Relaxed surfaces of FeMn2Os2Ir (Pmma)

Miller indices refer to the conventional cell with roughly a = 4.3 Å, b = 8.2 Å, c = 4.5 Å. A slab's termination, or an adsorbate's site, needn't be the most stable one. Unless it was free, the lattice is the bulk crystal's, which may come from another functional.

A (100) slab with N added as an adsorbate (12 Fe, 12 Ir, 24 Mn, 1 N and 24 Os atoms, net moment 0.5 μB), relaxed in r2SCAN with the first 36 atoms held:
73
Lattice="8.9643 0 0 -4.4821 8.2814 0 0 0 25.1159" pbc="T T F"
Mn 1.431 2.754 5.85
Mn 5.913 2.754 5.85
Mn 1.431 5.527 5.85
Mn 5.913 5.527 5.85
Fe 1.439 0 5.965
Fe 5.922 0 5.965
Ir -0.827 4.141 5.967
Ir 3.655 4.141 5.967
Os 3.709 1.328 6.054
Os 8.191 1.328 6.054
Os -0.773 6.954 6.054
Os 3.709 6.954 6.054
Fe 3.017 0 8.098
Fe 7.499 0 8.098
Os 0.784 1.327 8.074
Os 5.266 1.327 8.074
Mn -1.436 2.764 8.107
Mn 3.046 2.764 8.107
Ir 0.797 4.141 8.069
Ir 5.279 4.141 8.069
Mn -1.436 5.517 8.107
Mn 3.046 5.517 8.107
Os -3.698 6.954 8.074
Os 0.784 6.954 8.074
Fe 1.436 0 10.241
Fe 5.918 0 10.241
Os 3.695 1.329 10.246
Os 8.177 1.329 10.246
Mn 1.415 2.758 10.231
Mn 5.897 2.758 10.231
Ir -0.789 4.141 10.236
Ir 3.693 4.141 10.236
Mn 1.415 5.523 10.231
Mn 5.897 5.523 10.231
Os -0.787 6.953 10.246
Os 3.695 6.953 10.246
Fe 3.044 0 12.379
Fe 7.525 0 12.373
Os 0.786 1.328 12.377
Os 5.261 1.327 12.375
Mn -1.419 2.752 12.384
Mn 3.067 2.753 12.387
Ir 0.787 4.141 12.377
Ir 5.269 4.14 12.377
Mn -1.416 5.528 12.387
Mn 3.063 5.529 12.384
Os -3.696 6.953 12.377
Os 0.779 6.955 12.375
Fe 1.446 0 14.52
Fe 5.947 0 14.513
Os 8.179 1.334 14.545
Mn 1.438 2.764 14.493
Mn 5.911 2.767 14.502
Ir -0.803 4.132 14.535
Ir 3.679 4.149 14.535
Mn 1.429 5.514 14.502
Mn 5.92 5.517 14.493
Os 3.697 6.947 14.545
Os 3.697 1.319 14.564
Os -0.785 6.962 14.564
Fe 7.498 0 16.63
Os 5.278 1.335 16.558
Os 0.779 1.441 16.62
Ir 5.334 4.123 16.635
Ir 0.852 4.159 16.635
Os 5.261 6.841 16.62
Os 0.796 6.947 16.558
Mn 3.096 2.804 16.732
Mn -1.386 5.478 16.732
Fe 3.144 0 16.762
Mn -1.419 2.754 16.774
Mn 3.063 5.528 16.774
N 1.495 0 17.642

A (100) slab with N added as an adsorbate (12 Fe, 12 Ir, 24 Mn, 1 N and 24 Os atoms, net moment 0.7 μB), relaxed in r2SCAN with the first 36 atoms held:
73
Lattice="8.9643 0 0 -4.4821 8.2814 0 0 0 25.1159" pbc="T T F"
Mn 1.431 2.754 5.85
Mn 5.913 2.754 5.85
Mn 1.431 5.527 5.85
Mn 5.913 5.527 5.85
Fe 1.439 0 5.965
Fe 5.922 0 5.965
Ir -0.827 4.141 5.967
Ir 3.655 4.141 5.967
Os 3.709 1.328 6.054
Os 8.191 1.328 6.054
Os -0.773 6.954 6.054
Os 3.709 6.954 6.054
Fe 3.017 0 8.098
Fe 7.499 0 8.098
Os 0.784 1.327 8.074
Os 5.266 1.327 8.074
Mn -1.436 2.764 8.107
Mn 3.046 2.764 8.107
Ir 0.797 4.141 8.069
Ir 5.279 4.141 8.069
Mn -1.436 5.517 8.107
Mn 3.046 5.517 8.107
Os -3.698 6.954 8.074
Os 0.784 6.954 8.074
Fe 1.436 0 10.241
Fe 5.918 0 10.241
Os 3.695 1.329 10.246
Os 8.177 1.329 10.246
Mn 1.415 2.758 10.231
Mn 5.897 2.758 10.231
Ir -0.789 4.141 10.236
Ir 3.693 4.141 10.236
Mn 1.415 5.523 10.231
Mn 5.897 5.523 10.231
Os -0.787 6.953 10.246
Os 3.695 6.953 10.246
Fe 3.042 0.002 12.376
Fe 7.521 0.002 12.383
Os 0.777 1.324 12.374
Os 5.262 1.328 12.372
Mn -1.421 2.762 12.377
Mn 3.063 2.757 12.384
Ir 0.782 4.141 12.386
Ir 5.26 4.141 12.383
Mn -1.421 5.517 12.389
Mn 3.065 5.523 12.391
Os -3.699 6.951 12.363
Os 0.782 6.955 12.364
Mn 1.421 2.752 14.506
Mn 5.913 2.765 14.497
Mn 1.443 5.528 14.494
Mn 5.91 5.515 14.503
Os -0.79 6.951 14.532
Os 3.698 6.958 14.535
Fe -3.019 8.277 14.509
Fe 1.458 8.274 14.517
Os 3.695 1.332 14.553
Os 8.184 1.328 14.554
Ir -0.782 4.148 14.573
Ir 3.675 4.127 14.561
Os 0.767 1.24 16.632
Os 5.254 1.327 16.563
Ir 5.307 4.13 16.649
Os -3.695 6.915 16.563
Os 0.785 6.957 16.555
Fe -1.399 8.237 16.646
Mn -1.47 2.745 16.729
Ir 0.793 4.22 16.706
Mn 3.08 5.561 16.737
Fe 3.033 8.269 16.654
Mn 3.118 2.749 16.847
Mn -1.442 5.533 16.772
N 1.429 2.654 17.684

A (100) slab with O added as an adsorbate (12 Fe, 12 Ir, 24 Mn, 1 O and 24 Os atoms, net moment 0.3 μB), relaxed in r2SCAN with the first 36 atoms held:
73
Lattice="8.9643 0 0 -4.4821 8.2814 0 0 0 25.1159" pbc="T T F"
Mn 1.431 2.754 5.85
Mn 5.913 2.754 5.85
Mn 1.431 5.527 5.85
Mn 5.913 5.527 5.85
Fe 1.439 0 5.965
Fe 5.922 0 5.965
Ir -0.827 4.141 5.967
Ir 3.655 4.141 5.967
Os 3.709 1.328 6.054
Os 8.191 1.328 6.054
Os -0.773 6.954 6.054
Os 3.709 6.954 6.054
Fe 3.017 0 8.098
Fe 7.499 0 8.098
Os 0.784 1.327 8.074
Os 5.266 1.327 8.074
Mn -1.436 2.764 8.107
Mn 3.046 2.764 8.107
Ir 0.797 4.141 8.069
Ir 5.279 4.141 8.069
Mn -1.436 5.517 8.107
Mn 3.046 5.517 8.107
Os -3.698 6.954 8.074
Os 0.784 6.954 8.074
Fe 1.436 0 10.241
Fe 5.918 0 10.241
Os 3.695 1.329 10.246
Os 8.177 1.329 10.246
Mn 1.415 2.758 10.231
Mn 5.897 2.758 10.231
Ir -0.789 4.141 10.236
Ir 3.693 4.141 10.236
Mn 1.415 5.523 10.231
Mn 5.897 5.523 10.231
Os -0.787 6.953 10.246
Os 3.695 6.953 10.246
Fe 3.049 -0.001 12.377
Fe 7.532 0.004 12.383
Os 0.794 1.328 12.367
Os 5.27 1.329 12.369
Mn -1.41 2.755 12.389
Mn 3.069 2.759 12.39
Ir 0.789 4.141 12.382
Ir 5.271 4.14 12.381
Mn -1.41 5.521 12.385
Mn 3.07 5.532 12.384
Os -3.692 6.955 12.367
Os 0.787 6.958 12.37
Fe 1.476 0.005 14.519
Fe 5.965 0.007 14.517
Os 8.218 1.328 14.519
Mn 1.436 2.757 14.522
Mn 5.936 2.76 14.499
Ir 3.694 4.15 14.544
Mn 1.45 5.522 14.487
Mn 5.928 5.518 14.486
Os -0.771 6.951 14.545
Os 3.703 1.328 14.551
Ir -0.788 4.132 14.566
Os 3.712 6.965 14.556
Os 5.263 1.342 16.543
Os -3.628 6.876 16.531
Os 0.892 1.324 16.615
Ir 5.367 4.145 16.631
Ir 0.889 4.23 16.625
Os 0.826 6.955 16.55
Fe -1.406 8.264 16.65
Mn 3.083 2.767 16.739
Fe 3.06 8.277 16.715
Mn -1.388 2.775 16.792
Mn -1.376 5.53 16.781
Mn 3.123 5.534 16.773
O -0.623 1.344 17.837

A (100) slab with O added as an adsorbate (12 Fe, 12 Ir, 24 Mn, 1 O and 24 Os atoms, net moment 0.9 μB), relaxed in r2SCAN with the first 36 atoms held:
73
Lattice="8.9643 0 0 -4.4821 8.2814 0 0 0 25.1159" pbc="T T F"
Mn 1.431 2.754 5.85
Mn 5.913 2.754 5.85
Mn 1.431 5.527 5.85
Mn 5.913 5.527 5.85
Fe 1.439 0 5.965
Fe 5.922 0 5.965
Ir -0.827 4.141 5.967
Ir 3.655 4.141 5.967
Os 3.709 1.328 6.054
Os 8.191 1.328 6.054
Os -0.773 6.954 6.054
Os 3.709 6.954 6.054
Fe 3.017 0 8.098
Fe 7.499 0 8.098
Os 0.784 1.327 8.074
Os 5.266 1.327 8.074
Mn -1.436 2.764 8.107
Mn 3.046 2.764 8.107
Ir 0.797 4.141 8.069
Ir 5.279 4.141 8.069
Mn -1.436 5.517 8.107
Mn 3.046 5.517 8.107
Os -3.698 6.954 8.074
Os 0.784 6.954 8.074
Fe 1.436 0 10.241
Fe 5.918 0 10.241
Os 3.695 1.329 10.246
Os 8.177 1.329 10.246
Mn 1.415 2.758 10.231
Mn 5.897 2.758 10.231
Ir -0.789 4.141 10.236
Ir 3.693 4.141 10.236
Mn 1.415 5.523 10.231
Mn 5.897 5.523 10.231
Os -0.787 6.953 10.246
Os 3.695 6.953 10.246
Fe 3.052 0.001 12.384
Fe 7.527 0.003 12.372
Os 0.784 1.329 12.379
Os 5.267 1.329 12.366
Mn -1.414 2.765 12.377
Mn 3.068 2.754 12.394
Ir 0.79 4.137 12.389
Ir 5.268 4.141 12.374
Mn -1.409 5.53 12.388
Mn 3.069 5.518 12.381
Os -3.693 6.954 12.366
Os 0.785 6.951 12.376
Fe 1.476 0.019 14.522
Fe 5.96 0.004 14.504
Os 3.723 1.327 14.546
Os 8.19 1.33 14.538
Mn 5.93 2.764 14.484
Mn 1.447 5.52 14.501
Mn 5.929 5.511 14.481
Os 3.698 6.945 14.514
Mn 1.434 2.748 14.559
Ir -0.79 4.139 14.554
Ir 3.693 4.131 14.558
Os -0.779 6.969 14.571
Os 5.348 1.34 16.533
Os -3.696 6.899 16.513
Ir 5.358 4.116 16.626
Ir 0.85 4.256 16.646
Os 0.798 6.971 16.556
Fe 3.085 8.269 16.634
Os 0.791 1.198 16.651
Mn -1.357 2.74 16.738
Fe 3.127 0.035 16.795
Mn 3.09 2.788 16.797
Mn -1.418 5.533 16.776
Mn 3.103 5.528 16.764
O 2.322 1.428 17.878

A (100) slab with O added as an adsorbate (12 Fe, 12 Ir, 24 Mn, 1 O and 24 Os atoms, net moment 1 μB), relaxed in r2SCAN with the first 36 atoms held:
73
Lattice="8.9643 0 0 -4.4821 8.2814 0 0 0 25.1159" pbc="T T F"
Mn 1.431 2.754 5.85
Mn 5.913 2.754 5.85
Mn 1.431 5.527 5.85
Mn 5.913 5.527 5.85
Fe 1.439 0 5.965
Fe 5.922 0 5.965
Ir -0.827 4.141 5.967
Ir 3.655 4.141 5.967
Os 3.709 1.328 6.054
Os 8.191 1.328 6.054
Os -0.773 6.954 6.054
Os 3.709 6.954 6.054
Fe 3.017 0 8.098
Fe 7.499 0 8.098
Os 0.784 1.327 8.074
Os 5.266 1.327 8.074
Mn -1.436 2.764 8.107
Mn 3.046 2.764 8.107
Ir 0.797 4.141 8.069
Ir 5.279 4.141 8.069
Mn -1.436 5.517 8.107
Mn 3.046 5.517 8.107
Os -3.698 6.954 8.074
Os 0.784 6.954 8.074
Fe 1.436 0 10.241
Fe 5.918 0 10.241
Os 3.695 1.329 10.246
Os 8.177 1.329 10.246
Mn 1.415 2.758 10.231
Mn 5.897 2.758 10.231
Ir -0.789 4.141 10.236
Ir 3.693 4.141 10.236
Mn 1.415 5.523 10.231
Mn 5.897 5.523 10.231
Os -0.787 6.953 10.246
Os 3.695 6.953 10.246
Fe 3.046 0.003 12.375
Fe 7.527 0.005 12.384
Os 0.78 1.326 12.373
Os 5.264 1.328 12.371
Mn -1.416 2.763 12.378
Mn 3.067 2.757 12.385
Ir 0.785 4.14 12.384
Ir 5.265 4.14 12.381
Mn -1.416 5.517 12.387
Mn 3.07 5.521 12.392
Os -3.693 6.953 12.366
Os 0.789 6.954 12.362
Fe 1.472 0.001 14.515
Mn 1.431 2.754 14.514
Mn 5.928 2.762 14.492
Mn 1.448 5.522 14.495
Mn 5.916 5.515 14.504
Os -0.784 6.951 14.524
Os 3.701 6.953 14.531
Fe 1.466 8.274 14.514
Os 3.71 1.331 14.554
Os 8.203 1.327 14.565
Ir -0.774 4.143 14.571
Ir 3.686 4.128 14.562
Os 0.797 6.918 16.546
Os 0.777 1.233 16.638
Os 5.267 1.324 16.558
Ir 5.318 4.113 16.647
Os -3.688 6.941 16.559
Fe -1.376 8.231 16.641
Mn -1.447 2.747 16.726
Ir 0.818 4.226 16.7
Fe 3.045 8.269 16.654
Mn 3.104 2.742 16.847
Mn -1.436 5.53 16.768
Mn 3.103 5.556 16.75
O 1.477 2.619 17.843

A (100) slab (12 Fe, 12 Ir, 24 Mn and 24 Os atoms), relaxed in r2SCAN with the first 36 atoms held:
72
Lattice="8.9643 0 0 -4.4821 8.2814 0 0 0 25.1159" pbc="T T F"
Mn 1.431 2.754 5.85
Mn 5.913 2.754 5.85
Mn 1.431 5.527 5.85
Mn 5.913 5.527 5.85
Fe 1.439 0 5.965
Fe 5.922 0 5.965
Ir -0.827 4.141 5.967
Ir 3.655 4.141 5.967
Os 3.709 1.328 6.054
Os 8.191 1.328 6.054
Os -0.773 6.954 6.054
Os 3.709 6.954 6.054
Fe 3.017 0 8.098
Fe 7.499 0 8.098
Os 0.784 1.327 8.074
Os 5.266 1.327 8.074
Mn -1.436 2.764 8.107
Mn 3.046 2.764 8.107
Ir 0.797 4.141 8.069
Ir 5.279 4.141 8.069
Mn -1.436 5.517 8.107
Mn 3.046 5.517 8.107
Os -3.698 6.954 8.074
Os 0.784 6.954 8.074
Fe 1.436 0 10.241
Fe 5.918 0 10.241
Os 3.695 1.329 10.246
Os 8.177 1.329 10.246
Mn 1.415 2.758 10.231
Mn 5.897 2.758 10.231
Ir -0.789 4.141 10.236
Ir 3.693 4.141 10.236
Mn 1.415 5.523 10.231
Mn 5.897 5.523 10.231
Os -0.787 6.953 10.246
Os 3.695 6.953 10.246
Fe 3.042 0 12.375
Fe 7.524 0 12.375
Os 0.783 1.327 12.37
Os 5.266 1.327 12.37
Mn -1.418 2.758 12.385
Mn 3.064 2.757 12.386
Ir 0.785 4.141 12.381
Ir 5.267 4.141 12.381
Mn -1.418 5.524 12.386
Mn 3.064 5.524 12.386
Os -3.699 6.954 12.37
Os 0.784 6.954 12.369
Fe 1.465 0.001 14.518
Fe 5.947 0 14.518
Os 3.699 1.326 14.543
Os 8.181 1.326 14.543
Mn 1.435 2.764 14.508
Mn 5.917 2.765 14.509
Ir -0.798 4.141 14.549
Ir 3.684 4.141 14.549
Mn 1.435 5.518 14.509
Mn 5.917 5.517 14.509
Os -0.784 6.956 14.543
Os 3.699 6.956 14.543
Os 0.767 1.324 16.565
Os 5.249 1.323 16.564
Os -3.715 6.958 16.564
Os 0.767 6.959 16.565
Fe 3.037 0 16.654
Fe 7.52 0 16.654
Ir 0.82 4.14 16.65
Ir 5.302 4.141 16.651
Mn -1.437 2.755 16.767
Mn 3.045 2.754 16.767
Mn -1.437 5.527 16.767
Mn 3.044 5.527 16.766
